Relaxed structures from a DFT study of these cases:
- the W-F pair (W on Cu's site and F on Cu's site) in Cu (Fm-3m); 108-site supercell
- W on Cu's site in Cu (Fm-3m); 108-site supercell
- F on Cu's site in Cu (Fm-3m); 108-site supercell

They can include metastable forms, forms that only their symmetry keeps from distorting, and reference structures, such as a clean host or a free molecule. Many lattices were held, and may come from another functional. Learned potentials proposed many of the starting structures, and made any amorphous part.

A supercell with W in place of Cu and F in place of Cu (106 Cu, 1 F and 1 W atoms), relaxed in r2SCAN:
108
Lattice="0 0 10.7158 10.7158 0 0 0 10.7158 0" pbc="T T T"
Cu 0.012 0.01 0.001
Cu 1.793 1.798 0.001
Cu 5.357 1.786 0.001
Cu 8.963 1.796 0.001
Cu 0.008 3.585 0.001
Cu 3.566 3.579 0.001
Cu 7.149 3.575 0.001
Cu 5.345 5.349 0.001
Cu 1.787 5.357 0.001
Cu 8.931 5.37 0.001
Cu 3.556 7.136 0.001
Cu 7.12 7.112 0.002
Cu 10.713 7.147 -0.001
Cu 1.77 8.931 0
Cu 5.338 8.9 0
W 7.227 10.637 0.002
Cu 3.564 10.713 0.001
Cu 1.781 0.002 1.786
Cu 0.013 1.802 1.799
Cu 3.566 1.792 1.786
Cu 7.148 1.795 1.795
Cu 1.789 3.579 1.785
Cu 5.352 3.578 1.785
Cu 8.938 3.582 1.788
Cu 0.005 5.361 1.784
Cu 3.565 5.357 1.785
Cu 7.143 5.359 1.789
Cu 1.781 7.142 1.784
Cu 5.341 7.134 1.8
Cu 8.937 7.117 1.82
Cu 0.017 8.925 1.813
Cu 3.558 8.925 1.788
Cu 5.352 10.712 1.794
Cu 8.978 0.055 1.917
Cu 7.088 8.886 1.926
Cu 0.033 0.003 3.601
Cu 3.563 0.008 3.571
Cu 7.14 0.009 3.605
Cu 1.795 1.796 3.574
Cu 5.347 1.798 3.574
Cu 8.938 1.83 3.611
Cu 0.015 3.581 3.573
Cu 3.568 3.577 3.569
Cu 7.137 3.581 3.572
Cu 8.938 5.341 3.583
Cu 1.788 5.357 3.569
Cu 5.347 5.35 3.574
Cu 0.009 7.136 3.572
Cu 3.561 7.133 3.573
Cu 7.142 7.112 3.602
Cu 1.8 8.925 3.583
Cu 5.313 8.925 3.611
Cu 8.947 8.915 3.595
Cu 1.803 0.006 5.358
Cu 5.342 0.012 5.358
Cu 8.942 0.007 5.357
Cu 0.019 1.801 5.358
Cu 3.568 1.799 5.358
Cu 7.134 1.803 5.358
Cu 1.795 3.579 5.358
Cu 5.346 3.577 5.358
Cu 8.937 3.591 5.357
Cu 7.139 5.342 5.358
Cu 0.014 5.354 5.357
Cu 3.565 5.351 5.358
Cu 1.789 7.132 5.357
Cu 5.343 7.128 5.357
Cu 8.944 7.123 5.357
Cu 0.021 8.917 5.357
Cu 3.552 8.925 5.358
Cu 7.138 8.92 5.357
Cu 0.033 0.002 7.114
Cu 3.563 0.008 7.146
Cu 7.14 0.008 7.112
Cu 1.795 1.796 7.143
Cu 5.347 1.797 7.143
Cu 8.939 1.831 7.104
Cu 0.015 3.58 7.143
Cu 3.569 3.576 7.148
Cu 7.137 3.581 7.145
Cu 5.347 5.35 7.142
Cu 8.938 5.339 7.131
Cu 1.789 5.355 7.146
Cu 0.01 7.135 7.142
Cu 3.562 7.131 7.142
Cu 7.142 7.11 7.112
Cu 1.801 8.923 7.132
Cu 5.313 8.924 7.104
Cu 8.948 8.914 7.118
Cu 8.981 0.061 8.795
Cu 7.083 8.882 8.785
Cu 1.781 0.002 8.931
Cu 0.015 1.803 8.919
Cu 3.567 1.791 8.932
Cu 7.149 1.793 8.922
Cu 1.791 3.578 8.933
Cu 5.353 3.578 8.932
Cu 8.938 3.582 8.929
Cu 0.007 5.359 8.933
Cu 3.565 5.355 8.932
Cu 7.142 5.359 8.929
Cu 1.782 7.139 8.931
Cu 5.34 7.131 8.917
Cu 8.939 7.109 8.89
Cu 0.023 8.923 8.899
Cu 3.558 8.924 8.928
Cu 5.353 10.711 8.923
F 8.607 9.104 10.667

A supercell with W in place of Cu and F in place of Cu (106 Cu, 1 F and 1 W atoms), relaxed in r2SCAN:
108
Lattice="0 0 10.7158 10.7158 0 0 0 10.7158 0" pbc="T T T"
W 7.145 0 0
Cu 10.686 0 0.005
Cu 1.756 1.841 0.008
Cu 8.951 1.827 0.003
Cu 0.005 3.594 0.004
Cu 3.567 3.584 0
Cu 7.151 3.594 -0.001
Cu 1.79 5.358 0.003
Cu 8.938 5.358 0.002
Cu 0.005 7.121 0.004
Cu 3.567 7.132 0
Cu 7.151 7.122 -0.001
Cu 1.756 8.875 0.008
Cu 8.951 8.889 0.003
Cu 1.766 0 1.837
Cu 5.333 0 1.809
Cu 8.949 0 1.829
Cu 0.007 1.791 1.798
Cu 3.574 1.815 1.817
Cu 7.14 1.818 1.817
Cu 1.79 3.579 1.798
Cu 5.349 3.583 1.791
Cu 8.936 3.584 1.8
Cu 0.007 5.358 1.796
Cu 3.568 5.358 1.791
Cu 7.142 5.358 1.79
Cu 1.79 7.137 1.798
Cu 5.349 7.133 1.791
Cu 8.936 7.131 1.8
Cu 0.007 8.925 1.798
Cu 3.574 8.901 1.817
Cu 7.14 8.898 1.817
Cu 0.005 0 3.595
Cu 3.569 0 3.586
Cu 7.149 0 3.593
Cu 1.79 1.795 3.581
Cu 5.351 1.794 3.583
Cu 8.935 1.799 3.585
Cu 0.004 3.577 3.577
Cu 3.571 3.588 3.587
Cu 7.143 3.587 3.584
Cu 1.786 5.358 3.577
Cu 5.357 5.358 3.576
Cu 8.935 5.358 3.579
Cu 0.004 7.139 3.577
Cu 3.571 7.128 3.587
Cu 7.143 7.129 3.584
Cu 1.79 8.921 3.581
Cu 5.351 8.922 3.583
Cu 8.935 8.917 3.585
Cu 1.789 0 5.36
Cu 5.359 0 5.359
Cu 8.938 0 5.358
Cu 0.006 1.794 5.357
Cu 3.569 1.793 5.359
Cu 7.144 1.793 5.357
Cu 1.785 3.578 5.357
Cu 5.358 3.579 5.357
Cu 8.936 3.581 5.356
Cu 0.004 5.358 5.356
Cu 3.57 5.358 5.358
Cu 7.148 5.358 5.355
Cu 1.785 7.138 5.357
Cu 5.358 7.137 5.357
Cu 8.936 7.135 5.356
Cu 0.006 8.922 5.357
Cu 3.569 8.923 5.359
Cu 7.144 8.923 5.357
Cu 0.003 0 7.122
Cu 3.567 0 7.129
Cu 7.155 0 7.122
Cu 1.786 1.798 7.135
Cu 5.352 1.793 7.132
Cu 8.938 1.801 7.13
Cu 0.004 3.58 7.138
Cu 3.57 3.587 7.129
Cu 7.145 3.588 7.127
Cu 1.785 5.358 7.138
Cu 5.358 5.358 7.136
Cu 8.936 5.358 7.134
Cu 0.004 7.136 7.138
Cu 3.57 7.129 7.129
Cu 7.145 7.128 7.127
Cu 1.786 8.917 7.135
Cu 5.352 8.923 7.132
Cu 8.938 8.915 7.13
Cu 1.743 0 8.867
Cu 5.345 0 8.9
Cu 8.953 0 8.893
Cu 0.004 1.798 8.925
Cu 3.575 1.82 8.896
Cu 7.145 1.819 8.898
Cu 1.788 3.581 8.922
Cu 5.351 3.583 8.921
Cu 8.937 3.588 8.918
Cu 0.007 5.358 8.925
Cu 3.568 5.358 8.924
Cu 7.143 5.358 8.923
Cu 1.788 7.135 8.922
Cu 5.351 7.133 8.921
Cu 8.937 7.128 8.918
Cu 0.004 8.918 8.925
Cu 3.575 8.896 8.896
Cu 7.145 8.897 8.898
F 3.038 0 10.629
Cu 5.338 1.812 10.714
Cu 5.356 5.358 10.714
Cu 5.338 8.904 10.714

A supercell with W in place of Cu and F in place of Cu (106 Cu, 1 F and 1 W atoms), relaxed in r2SCAN:
108
Lattice="0 0 10.7158 10.7158 0 0 0 10.7158 0" pbc="T T T"
Cu 1.8 1.792 0.011
Cu 5.319 1.815 0.015
Cu 0.015 3.584 0
Cu 3.561 3.589 0.001
Cu 7.144 3.59 0.001
Cu 1.787 5.357 0.001
Cu 5.351 5.362 0.002
Cu 8.936 5.372 0.012
Cu 0.019 7.131 0.001
Cu 3.554 7.129 0.003
Cu 7.139 7.134 0.001
Cu 1.789 8.925 0.002
Cu 5.325 8.899 0
Cu 8.96 8.888 0.013
Cu 3.561 10.713 0.001
Cu 1.789 0 1.79
Cu 0.016 1.795 1.788
Cu 3.564 1.796 1.804
Cu 7.144 1.816 1.805
Cu 1.79 3.579 1.79
Cu 5.349 3.588 1.797
Cu 8.94 3.586 1.788
Cu 0.012 5.359 1.79
Cu 3.565 5.36 1.795
Cu 7.139 5.363 1.789
Cu 1.789 7.138 1.793
Cu 5.341 7.136 1.798
Cu 8.941 7.135 1.801
Cu 0.018 8.921 1.795
Cu 3.559 8.919 1.798
Cu 7.138 8.898 1.814
Cu 5.326 10.711 1.816
Cu 8.963 10.714 1.803
Cu 0.012 0.005 3.583
Cu 3.561 0 3.589
Cu 1.794 1.792 3.57
Cu 5.348 1.793 3.577
Cu 8.94 1.793 3.563
Cu 0.005 3.572 3.572
Cu 3.569 3.576 3.58
Cu 7.147 3.586 3.579
Cu 1.786 5.355 3.575
Cu 5.35 5.361 3.576
Cu 8.935 5.365 3.566
Cu 0.008 7.14 3.576
Cu 3.564 7.141 3.577
Cu 7.141 7.136 3.585
Cu 1.786 8.927 3.577
Cu 5.345 8.921 3.584
Cu 8.94 8.918 3.574
Cu 7.147 10.712 3.575
Cu 0.034 1.791 5.341
Cu 7.1 1.787 5.321
Cu 8.94 3.612 5.33
Cu 8.938 10.68 5.336
Cu 1.784 0.002 5.359
Cu 3.57 1.789 5.358
Cu 1.784 3.573 5.359
Cu 5.356 3.581 5.36
Cu 0.005 5.355 5.357
Cu 3.566 5.355 5.354
Cu 7.143 5.36 5.354
Cu 1.783 7.138 5.354
Cu 5.349 7.139 5.354
Cu 8.935 7.141 5.352
Cu 0.008 8.928 5.36
Cu 3.561 8.926 5.357
Cu 7.141 8.928 5.362
Cu 5.356 10.71 5.365
F 8.773 1.759 6.785
Cu 1.782 1.793 7.142
Cu 5.346 1.797 7.141
Cu 0.018 3.59 7.147
Cu 3.567 3.578 7.139
Cu 7.121 3.619 7.14
Cu 1.793 5.363 7.136
Cu 5.341 5.369 7.136
Cu 8.937 5.358 7.138
Cu 0.007 7.137 7.137
Cu 3.562 7.135 7.137
Cu 7.142 7.129 7.128
Cu 1.795 8.911 7.139
Cu 5.334 8.907 7.135
Cu 8.944 8.917 7.138
Cu 0.039 10.696 7.14
Cu 3.555 10.714 7.132
Cu 7.117 10.682 7.16
Cu 1.787 0.003 8.929
Cu 5.319 0.003 8.901
Cu 0.02 1.797 8.929
Cu 3.562 1.799 8.924
Cu 7.137 1.828 8.919
Cu 1.785 3.576 8.927
Cu 5.351 3.585 8.924
Cu 8.941 3.6 8.935
Cu 0.006 5.355 8.925
Cu 3.562 5.356 8.926
Cu 7.146 5.362 8.929
Cu 1.784 7.133 8.926
Cu 5.342 7.131 8.922
Cu 8.943 7.132 8.923
Cu 0.014 8.919 8.923
Cu 3.557 8.917 8.924
Cu 7.148 8.89 8.903
Cu 8.976 10.703 8.912
Cu 0.018 0 10.714
W 7.148 0.002 10.707
Cu 8.961 1.815 10.698
